Relaxed surfaces of In2TeS5 (P1)

Miller indices refer to the conventional cell with roughly a = 6.8 Å, b = 6.9 Å, c = 6.9 Å, alpha = 114.2°, beta = 95.1°, gamma = 118.6°. A slab's termination, or an adsorbate's site, needn't be the most stable one. Unless it was free, the lattice is the bulk crystal's, which may come from another functional.

A (-112) slab (10 In, 25 S and 5 Te atoms), relaxed in r2SCAN+rVV10 with the first 13 atoms held:
40
Lattice="6.6641 0 0 2.8039 13.864 0 0 0 24.639" pbc="T T F"
S 4.254 0.168 10.298
S 1.317 1.167 11.951
S 3.028 8.466 11.986
Te 7.363 8.75 12.137
In 6.717 3.295 12.243
S 4.206 3.141 12.37
In 3.225 5.532 12.508
S 7.191 11.129 12.472
S 7.485 5.539 12.688
S 4.547 6.538 14.341
S 6.258 13.837 14.376
Te 1.125 0.258 14.527
In 3.283 8.666 14.633
S 3.892 4.276 7.114
S 6.038 11.339 7.176
S 7.15 6.408 7.284
S 3.817 8.601 7.307
S 0.946 0.237 7.678
Te 3.753 11.72 7.701
In 2.844 6.423 7.785
In 6.156 8.521 7.831
Te 4.15 3.551 9.417
S 6.517 3.152 9.476
S 7.584 9.57 9.578
In 6.451 11.756 9.896
In 6.637 0.472 9.966
S 4.047 5.88 10.103
S 3.9 11.549 10.094
S 0.92 2.663 14.769
S 7.458 8.498 14.761
S 4.097 10.893 15.013
In 6.537 10.908 15.026
Te 4.337 5.629 16.691
In 3.675 0.044 16.956
In 6.553 2.564 17.034
S 7.613 11.791 17.013
S 1.112 0.269 17.168
S 6.591 5.121 17.32
S 3.967 7.757 17.404
S 4.343 2.171 17.875
